Relaxed surfaces of Ba4GeO3 (P21/m)

Miller indices refer to the conventional cell with roughly a = 6.7 Å, b = 4.0 Å, c = 29.0 Å, beta = 84.6°. A slab's termination, or an adsorbate's site, needn't be the most stable one. Unless it was free, the lattice is the bulk crystal's, which may come from another functional.

A (103) slab (32 Ba, 8 Ge and 24 O atoms), relaxed in RPBE with the first 30 atoms held:
64
Lattice="4.0929 0 0 0 34.3498 0 0 0 26.1743" pbc="T T F"
Ba 3.07 4.414 10.587
O 1.023 6.389 11.058
Ba 3.07 8.281 11.109
O 1.023 10.361 11.255
Ba 3.07 12.314 11.331
Ge 1.023 1.881 11.509
O 1.023 14.311 11.503
Ba 3.07 16.261 11.638
O 1.023 18.276 11.76
Ba 3.07 20.254 11.886
O 1.023 22.251 12.02
Ba 1.023 32.852 12.063
Ba 3.07 24.181 12.246
O 1.023 26.181 12.289
Ba 3.07 28.34 12.431
Ba 1.023 6.01 13.744
O 3.07 8.169 13.885
Ba 1.023 10.169 13.929
Ba 3.07 1.498 14.111
O 3.07 12.099 14.154
Ba 1.023 14.096 14.289
O 3.07 16.074 14.414
Ba 1.023 18.089 14.536
O 3.07 20.039 14.671
Ge 3.07 32.469 14.665
Ba 1.023 22.036 14.843
O 3.07 23.989 14.919
Ba 1.023 26.069 15.066
O 3.07 27.961 15.116
Ba 1.023 29.936 15.587
Ba 1.023 2.469 7.912
O 3.07 4.207 8.144
Ba 1.023 6.618 8.09
Ba 3.07 32.047 8.269
O 3.07 8.131 8.449
Ba 1.023 10.579 8.524
O 3.07 12.173 8.742
Ba 1.023 14.563 8.773
O 3.07 16.181 9.019
Ge 3.07 28.85 8.968
Ba 1.023 18.503 9.063
O 3.07 20.176 9.291
Ba 1.023 22.438 9.346
Ba 1.023 26.229 9.542
O 3.07 24.161 9.577
Ge 1.023 29.994 10.078
Ge 3.07 0.769 10.341
Ge 1.023 33.581 15.834
Ge 3.07 4.356 16.096
Ba 3.07 8.121 16.632
O 1.023 10.189 16.597
Ba 3.07 11.911 16.829
O 1.023 14.173 16.883
Ba 3.07 15.847 17.112
Ge 1.023 5.5 17.207
O 1.023 18.169 17.156
Ba 3.07 19.787 17.401
O 1.023 22.176 17.433
Ba 3.07 23.77 17.65
O 1.023 26.219 17.726
Ba 1.023 2.303 17.906
O 1.023 30.143 18.031
Ba 3.07 27.732 18.084
Ba 3.07 31.881 18.263

A (103) slab (32 Ba, 8 Ge and 24 O atoms), relaxed in RPBE with the first 42 atoms held:
64
Lattice="4.0929 0 0 0 34.3498 0 0 0 26.1743" pbc="T T F"
Ba 1.023 2.469 6.662
Ba 1.023 6.618 6.84
O 3.07 4.207 6.894
Ba 3.07 32.047 7.019
O 3.07 8.131 7.199
Ba 1.023 10.579 7.274
O 3.07 12.173 7.492
Ba 1.023 14.563 7.523
Ge 3.07 28.85 7.718
O 3.07 16.181 7.769
Ba 1.023 18.503 7.813
O 3.07 20.176 8.041
Ba 1.023 22.438 8.096
O 3.07 24.161 8.327
Ba 1.023 26.229 8.292
Ge 1.023 29.994 8.828
Ge 3.07 0.769 9.091
Ba 3.07 4.414 9.337
O 1.023 6.389 9.808
Ba 3.07 8.281 9.859
O 1.023 10.361 10.005
Ba 3.07 12.314 10.081
Ge 1.023 1.881 10.259
O 1.023 14.311 10.253
Ba 3.07 16.261 10.388
O 1.023 18.276 10.51
Ba 3.07 20.254 10.636
O 1.023 22.251 10.77
Ba 1.023 32.852 10.813
Ba 3.07 24.181 10.996
O 1.023 26.181 11.039
Ba 3.07 28.34 11.181
Ba 1.023 6.01 12.494
O 3.07 8.169 12.635
Ba 1.023 10.169 12.679
Ba 3.07 1.498 12.861
O 3.07 12.099 12.904
Ba 1.023 14.096 13.039
O 3.07 16.074 13.164
Ba 1.023 18.089 13.286
O 3.07 20.039 13.421
Ge 3.07 32.469 13.415
Ba 1.023 21.989 13.593
O 3.07 24.004 13.877
Ba 1.023 25.984 13.86
O 3.07 27.993 14.084
Ba 1.023 29.874 14.243
Ge 1.023 33.586 14.564
Ge 3.07 4.356 14.851
O 1.023 10.174 15.346
Ba 3.07 8.132 15.387
Ba 3.07 11.918 15.58
O 1.023 14.144 15.629
Ba 3.07 15.85 15.863
O 1.023 18.116 15.897
Ge 1.023 5.501 15.962
Ba 3.07 19.778 16.179
O 1.023 22.038 16.179
Ba 3.07 23.718 16.456
O 1.023 26.108 16.473
Ba 1.023 2.299 16.65
O 1.023 30.128 16.697
Ba 3.07 27.689 16.777
Ba 3.07 31.812 16.954

A (103) slab with N added as an adsorbate (64 Ba, 16 Ge, 1 N and 48 O atoms), relaxed in RPBE with the first 84 atoms held:
129
Lattice="8.1859 0 0 0 34.3498 0 0 0 26.1743" pbc="T T F"
Ba 1.023 2.469 6.662
Ba 5.116 2.469 6.662
Ba 1.023 6.618 6.84
Ba 5.116 6.618 6.84
O 3.07 4.207 6.894
O 7.163 4.207 6.894
Ba 3.07 32.047 7.019
Ba 7.163 32.047 7.019
O 3.07 8.131 7.199
O 7.163 8.131 7.199
Ba 1.023 10.579 7.274
Ba 5.116 10.579 7.274
O 3.07 12.173 7.492
O 7.163 12.173 7.492
Ba 1.023 14.563 7.523
Ba 5.116 14.563 7.523
Ge 3.07 28.85 7.718
Ge 7.163 28.85 7.718
O 3.07 16.181 7.769
O 7.163 16.181 7.769
Ba 1.023 18.503 7.813
Ba 5.116 18.503 7.813
O 3.07 20.176 8.041
O 7.163 20.176 8.041
Ba 1.023 22.438 8.096
Ba 5.116 22.438 8.096
O 3.07 24.161 8.327
O 7.163 24.161 8.327
Ba 1.023 26.229 8.292
Ba 5.116 26.229 8.292
Ge 1.023 29.994 8.828
Ge 5.116 29.994 8.828
Ge 3.07 0.769 9.091
Ge 7.163 0.769 9.091
Ba 3.07 4.414 9.337
Ba 7.163 4.414 9.337
O 1.023 6.389 9.808
O 5.116 6.389 9.808
Ba 3.07 8.281 9.859
Ba 7.163 8.281 9.859
O 1.023 10.361 10.005
O 5.116 10.361 10.005
Ba 3.07 12.314 10.081
Ba 7.163 12.314 10.081
Ge 1.023 1.881 10.259
Ge 5.116 1.881 10.259
O 1.023 14.311 10.253
O 5.116 14.311 10.253
Ba 3.07 16.261 10.388
Ba 7.163 16.261 10.388
O 1.023 18.276 10.51
O 5.116 18.276 10.51
Ba 3.07 20.254 10.636
Ba 7.163 20.254 10.636
O 1.023 22.251 10.77
O 5.116 22.251 10.77
Ba 1.023 32.852 10.813
Ba 5.116 32.852 10.813
Ba 3.07 24.181 10.996
Ba 7.163 24.181 10.996
O 1.023 26.181 11.039
O 5.116 26.181 11.039
Ba 3.07 28.34 11.181
Ba 7.163 28.34 11.181
Ba 1.023 6.01 12.494
Ba 5.116 6.01 12.494
O 3.07 8.169 12.635
O 7.163 8.169 12.635
Ba 1.023 10.169 12.679
Ba 5.116 10.169 12.679
Ba 3.07 1.498 12.861
Ba 7.163 1.498 12.861
O 3.07 12.099 12.904
O 7.163 12.099 12.904
Ba 1.023 14.096 13.039
Ba 5.116 14.096 13.039
O 3.07 16.074 13.164
O 7.163 16.074 13.164
Ba 1.023 18.089 13.286
Ba 5.116 18.089 13.286
O 3.07 20.039 13.421
O 7.163 20.039 13.421
Ge 3.07 32.469 13.415
Ge 7.163 32.469 13.415
Ba 0.994 22.007 13.606
Ba 5.074 21.985 13.589
O 3.053 24.014 13.838
O 7.166 24.006 13.87
Ba 0.988 25.991 13.852
Ba 5.098 25.995 13.869
O 7.158 27.959 13.911
O 3.062 28.065 14.117
Ba 1.018 29.857 14.276
Ba 5.113 29.869 14.344
Ge 5.158 33.566 14.522
Ge 0.986 33.542 14.554
Ge 3.101 4.463 14.875
Ge 7.194 4.494 14.851
O 1.131 10.03 15.344
O 5.229 10.02 15.343
Ba 3.111 8.217 15.423
Ba 7.206 8.208 15.423
Ba 2.971 11.99 15.599
Ba 7.062 11.962 15.596
O 5.338 13.943 15.616
O 1.254 13.971 15.616
Ba 3.012 15.939 15.867
Ba 7.097 15.887 15.868
O 1.256 17.927 15.884
O 5.36 17.856 15.874
Ge 1.057 5.497 15.996
Ge 5.153 5.503 15.993
Ba 7.108 19.795 16.171
Ba 2.979 19.888 16.19
O 1.189 21.788 16.16
O 5.335 21.771 16.152
O 5.198 25.646 16.44
Ba 7.019 23.692 16.457
Ba 2.999 23.898 16.458
O 1.284 25.927 16.474
O 0.801 29.515 16.723
O 5.611 29.625 16.742
Ba 1.086 2.084 16.847
Ba 5.112 2.094 16.833
Ba 7.136 27.569 16.845
Ba 2.916 27.845 16.832
Ba 7.279 31.402 17.116
Ba 3.119 32.984 17.126
N 3.101 0.977 17.385

A (103) slab with N added as an adsorbate (64 Ba, 16 Ge, 1 N and 48 O atoms), relaxed in RPBE with the first 84 atoms held:
129
Lattice="8.1859 0 0 0 34.3498 0 0 0 26.1743" pbc="T T F"
Ba 1.023 2.469 6.662
Ba 5.116 2.469 6.662
Ba 1.023 6.618 6.84
Ba 5.116 6.618 6.84
O 3.07 4.207 6.894
O 7.163 4.207 6.894
Ba 3.07 32.047 7.019
Ba 7.163 32.047 7.019
O 3.07 8.131 7.199
O 7.163 8.131 7.199
Ba 1.023 10.579 7.274
Ba 5.116 10.579 7.274
O 3.07 12.173 7.492
O 7.163 12.173 7.492
Ba 1.023 14.563 7.523
Ba 5.116 14.563 7.523
Ge 3.07 28.85 7.718
Ge 7.163 28.85 7.718
O 3.07 16.181 7.769
O 7.163 16.181 7.769
Ba 1.023 18.503 7.813
Ba 5.116 18.503 7.813
O 3.07 20.176 8.041
O 7.163 20.176 8.041
Ba 1.023 22.438 8.096
Ba 5.116 22.438 8.096
O 3.07 24.161 8.327
O 7.163 24.161 8.327
Ba 1.023 26.229 8.292
Ba 5.116 26.229 8.292
Ge 1.023 29.994 8.828
Ge 5.116 29.994 8.828
Ge 3.07 0.769 9.091
Ge 7.163 0.769 9.091
Ba 3.07 4.414 9.337
Ba 7.163 4.414 9.337
O 1.023 6.389 9.808
O 5.116 6.389 9.808
Ba 3.07 8.281 9.859
Ba 7.163 8.281 9.859
O 1.023 10.361 10.005
O 5.116 10.361 10.005
Ba 3.07 12.314 10.081
Ba 7.163 12.314 10.081
Ge 1.023 1.881 10.259
Ge 5.116 1.881 10.259
O 1.023 14.311 10.253
O 5.116 14.311 10.253
Ba 3.07 16.261 10.388
Ba 7.163 16.261 10.388
O 1.023 18.276 10.51
O 5.116 18.276 10.51
Ba 3.07 20.254 10.636
Ba 7.163 20.254 10.636
O 1.023 22.251 10.77
O 5.116 22.251 10.77
Ba 1.023 32.852 10.813
Ba 5.116 32.852 10.813
Ba 3.07 24.181 10.996
Ba 7.163 24.181 10.996
O 1.023 26.181 11.039
O 5.116 26.181 11.039
Ba 3.07 28.34 11.181
Ba 7.163 28.34 11.181
Ba 1.023 6.01 12.494
Ba 5.116 6.01 12.494
O 3.07 8.169 12.635
O 7.163 8.169 12.635
Ba 1.023 10.169 12.679
Ba 5.116 10.169 12.679
Ba 3.07 1.498 12.861
Ba 7.163 1.498 12.861
O 3.07 12.099 12.904
O 7.163 12.099 12.904
Ba 1.023 14.096 13.039
Ba 5.116 14.096 13.039
O 3.07 16.074 13.164
O 7.163 16.074 13.164
Ba 1.023 18.089 13.286
Ba 5.116 18.089 13.286
O 3.07 20.039 13.421
O 7.163 20.039 13.421
Ge 3.07 32.469 13.415
Ge 7.163 32.469 13.415
Ba 1.017 21.994 13.597
Ba 5.122 21.994 13.597
O 3.07 24.006 13.888
O 7.163 23.979 13.85
Ba 1.032 25.994 13.853
Ba 5.108 25.994 13.853
O 3.07 27.937 13.918
O 7.163 28.044 14.079
Ba 1.018 29.859 14.319
Ba 5.121 29.859 14.319
Ge 1.064 33.557 14.532
Ge 5.075 33.557 14.532
Ge 3.07 4.495 14.841
Ge 7.163 4.463 14.881
O 0.992 10.063 15.346
O 5.148 10.063 15.346
Ba 3.07 8.219 15.416
Ba 7.163 8.206 15.426
Ba 3.07 11.997 15.597
Ba 7.163 11.968 15.578
O 1.103 13.99 15.619
O 5.036 13.99 15.619
Ba 3.07 15.853 15.858
Ba 7.163 15.947 15.866
O 0.904 17.933 15.884
O 5.235 17.933 15.884
Ge 1.032 5.511 15.982
Ge 5.108 5.511 15.982
Ba 3.07 19.832 16.173
Ba 7.163 19.799 16.172
O 1.187 21.805 16.163
O 4.952 21.805 16.163
Ba 3.07 23.644 16.453
Ba 7.163 23.908 16.456
O 0.821 25.85 16.453
O 5.319 25.85 16.453
O 1.402 29.585 16.726
O 4.738 29.585 16.726
Ba 0.983 2.105 16.835
Ba 5.157 2.105 16.835
Ba 3.07 27.596 16.831
Ba 7.163 27.738 16.813
Ba 3.07 31.42 17.119
Ba 7.163 32.982 17.108
N 7.163 0.982 17.392

A (103) slab with N added as an adsorbate (64 Ba, 16 Ge, 1 N and 48 O atoms), relaxed in RPBE with the first 84 atoms held:
129
Lattice="8.1859 0 0 0 34.3498 0 0 0 26.1743" pbc="T T F"
Ba 1.023 2.469 6.662
Ba 5.116 2.469 6.662
Ba 1.023 6.618 6.84
Ba 5.116 6.618 6.84
O 3.07 4.207 6.894
O 7.163 4.207 6.894
Ba 3.07 32.047 7.019
Ba 7.163 32.047 7.019
O 3.07 8.131 7.199
O 7.163 8.131 7.199
Ba 1.023 10.579 7.274
Ba 5.116 10.579 7.274
O 3.07 12.173 7.492
O 7.163 12.173 7.492
Ba 1.023 14.563 7.523
Ba 5.116 14.563 7.523
Ge 3.07 28.85 7.718
Ge 7.163 28.85 7.718
O 3.07 16.181 7.769
O 7.163 16.181 7.769
Ba 1.023 18.503 7.813
Ba 5.116 18.503 7.813
O 3.07 20.176 8.041
O 7.163 20.176 8.041
Ba 1.023 22.438 8.096
Ba 5.116 22.438 8.096
O 3.07 24.161 8.327
O 7.163 24.161 8.327
Ba 1.023 26.229 8.292
Ba 5.116 26.229 8.292
Ge 1.023 29.994 8.828
Ge 5.116 29.994 8.828
Ge 3.07 0.769 9.091
Ge 7.163 0.769 9.091
Ba 3.07 4.414 9.337
Ba 7.163 4.414 9.337
O 1.023 6.389 9.808
O 5.116 6.389 9.808
Ba 3.07 8.281 9.859
Ba 7.163 8.281 9.859
O 1.023 10.361 10.005
O 5.116 10.361 10.005
Ba 3.07 12.314 10.081
Ba 7.163 12.314 10.081
Ge 1.023 1.881 10.259
Ge 5.116 1.881 10.259
O 1.023 14.311 10.253
O 5.116 14.311 10.253
Ba 3.07 16.261 10.388
Ba 7.163 16.261 10.388
O 1.023 18.276 10.51
O 5.116 18.276 10.51
Ba 3.07 20.254 10.636
Ba 7.163 20.254 10.636
O 1.023 22.251 10.77
O 5.116 22.251 10.77
Ba 1.023 32.852 10.813
Ba 5.116 32.852 10.813
Ba 3.07 24.181 10.996
Ba 7.163 24.181 10.996
O 1.023 26.181 11.039
O 5.116 26.181 11.039
Ba 3.07 28.34 11.181
Ba 7.163 28.34 11.181
Ba 1.023 6.01 12.494
Ba 5.116 6.01 12.494
O 3.07 8.169 12.635
O 7.163 8.169 12.635
Ba 1.023 10.169 12.679
Ba 5.116 10.169 12.679
Ba 3.07 1.498 12.861
Ba 7.163 1.498 12.861
O 3.07 12.099 12.904
O 7.163 12.099 12.904
Ba 1.023 14.096 13.039
Ba 5.116 14.096 13.039
O 3.07 16.074 13.164
O 7.163 16.074 13.164
Ba 1.023 18.089 13.286
Ba 5.116 18.089 13.286
O 3.07 20.039 13.421
O 7.163 20.039 13.421
Ge 3.07 32.469 13.415
Ge 7.163 32.469 13.415
Ba 0.993 22.005 13.605
Ba 5.083 21.998 13.603
O 3.075 24.027 13.856
O 7.157 23.987 13.855
Ba 0.99 25.992 13.865
Ba 5.078 25.99 13.861
O 3.062 28.033 13.995
O 7.169 27.987 13.997
Ba 1.024 29.848 14.186
Ba 5.124 29.857 14.27
Ge 1.023 33.713 14.528
Ge 5.122 33.558 14.585
Ge 3.094 4.343 14.866
Ge 7.188 4.34 14.869
O 1.135 10.039 15.344
O 5.23 10.013 15.345
Ba 3.106 8.187 15.415
Ba 7.188 8.175 15.412
Ba 2.966 11.978 15.598
Ba 7.064 11.952 15.596
O 1.249 13.981 15.62
O 5.346 13.958 15.618
Ba 3.005 15.935 15.868
Ba 7.096 15.886 15.868
O 1.273 17.945 15.885
O 5.36 17.89 15.882
Ge 1.052 5.387 15.976
Ge 5.144 5.501 15.978
Ba 7.09 19.804 16.179
Ba 2.995 19.89 16.183
O 5.365 21.782 16.159
O 1.255 21.872 16.166
O 1.256 25.917 16.447
Ba 7.048 23.745 16.454
Ba 2.954 23.9 16.467
O 5.326 25.788 16.459
N 1.013 33.691 16.467
O 5.205 29.451 16.649
O 1.241 30.057 16.617
Ba 5.132 2.332 16.665
Ba 1.03 1.863 16.76
Ba 7.025 27.67 16.807
Ba 3.007 27.91 16.8
Ba 7.329 32.014 16.862
Ba 2.956 32.09 16.88

A (103) slab (64 Ba, 16 Ge and 48 O atoms), relaxed in RPBE with the first 84 atoms held:
128
Lattice="8.1859 0 0 0 34.3498 0 0 0 26.1743" pbc="T T F"
Ba 1.023 2.469 6.662
Ba 5.116 2.469 6.662
Ba 1.023 6.618 6.84
Ba 5.116 6.618 6.84
O 3.07 4.207 6.894
O 7.163 4.207 6.894
Ba 3.07 32.047 7.019
Ba 7.163 32.047 7.019
O 3.07 8.131 7.199
O 7.163 8.131 7.199
Ba 1.023 10.579 7.274
Ba 5.116 10.579 7.274
O 3.07 12.173 7.492
O 7.163 12.173 7.492
Ba 1.023 14.563 7.523
Ba 5.116 14.563 7.523
Ge 3.07 28.85 7.718
Ge 7.163 28.85 7.718
O 3.07 16.181 7.769
O 7.163 16.181 7.769
Ba 1.023 18.503 7.813
Ba 5.116 18.503 7.813
O 3.07 20.176 8.041
O 7.163 20.176 8.041
Ba 1.023 22.438 8.096
Ba 5.116 22.438 8.096
O 3.07 24.161 8.327
O 7.163 24.161 8.327
Ba 1.023 26.229 8.292
Ba 5.116 26.229 8.292
Ge 1.023 29.994 8.828
Ge 5.116 29.994 8.828
Ge 3.07 0.769 9.091
Ge 7.163 0.769 9.091
Ba 3.07 4.414 9.337
Ba 7.163 4.414 9.337
O 1.023 6.389 9.808
O 5.116 6.389 9.808
Ba 3.07 8.281 9.859
Ba 7.163 8.281 9.859
O 1.023 10.361 10.005
O 5.116 10.361 10.005
Ba 3.07 12.314 10.081
Ba 7.163 12.314 10.081
Ge 1.023 1.881 10.259
Ge 5.116 1.881 10.259
O 1.023 14.311 10.253
O 5.116 14.311 10.253
Ba 3.07 16.261 10.388
Ba 7.163 16.261 10.388
O 1.023 18.276 10.51
O 5.116 18.276 10.51
Ba 3.07 20.254 10.636
Ba 7.163 20.254 10.636
O 1.023 22.251 10.77
O 5.116 22.251 10.77
Ba 1.023 32.852 10.813
Ba 5.116 32.852 10.813
Ba 3.07 24.181 10.996
Ba 7.163 24.181 10.996
O 1.023 26.181 11.039
O 5.116 26.181 11.039
Ba 3.07 28.34 11.181
Ba 7.163 28.34 11.181
Ba 1.023 6.01 12.494
Ba 5.116 6.01 12.494
O 3.07 8.169 12.635
O 7.163 8.169 12.635
Ba 1.023 10.169 12.679
Ba 5.116 10.169 12.679
Ba 3.07 1.498 12.861
Ba 7.163 1.498 12.861
O 3.07 12.099 12.904
O 7.163 12.099 12.904
Ba 1.023 14.096 13.039
Ba 5.116 14.096 13.039
O 3.07 16.074 13.164
O 7.163 16.074 13.164
Ba 1.023 18.089 13.286
Ba 5.116 18.089 13.286
O 3.07 20.039 13.421
O 7.163 20.039 13.421
Ge 3.07 32.469 13.415
Ge 7.163 32.469 13.415
Ba 1.001 21.982 13.594
Ba 5.094 21.983 13.594
Ba 1.009 25.987 13.848
Ba 5.101 25.984 13.849
O 3.08 24 13.881
O 7.17 24.003 13.886
O 3.082 27.973 14.069
O 7.173 27.973 14.081
Ba 1.055 29.875 14.228
Ba 5.146 29.872 14.232
Ge 1.03 33.573 14.581
Ge 5.123 33.566 14.586
Ge 3.091 4.345 14.869
Ge 7.181 4.344 14.871
O 1.089 10.117 15.347
O 5.18 10.118 15.347
Ba 3.085 8.151 15.399
Ba 7.177 8.156 15.4
Ba 2.964 11.94 15.589
Ba 7.057 11.941 15.59
O 1.195 14.081 15.626
O 5.294 14.077 15.626
Ba 3.035 15.88 15.866
Ba 7.131 15.877 15.866
O 1.191 18.035 15.893
O 5.275 18.041 15.895
Ge 1.045 5.487 15.967
Ge 5.138 5.491 15.968
Ba 3.017 19.807 16.186
Ba 7.103 19.805 16.189
O 5.276 21.95 16.175
O 1.167 21.969 16.175
Ba 7.115 23.743 16.452
Ba 3.011 23.764 16.451
O 1.147 26.026 16.468
O 5.213 26.044 16.473
Ba 1.039 2.27 16.642
Ba 5.134 2.267 16.646
O 5.386 30.026 16.682
O 1.268 30.055 16.679
Ba 3.041 27.699 16.771
Ba 7.127 27.698 16.767
Ba 3.116 31.819 16.947
Ba 7.22 31.807 16.954
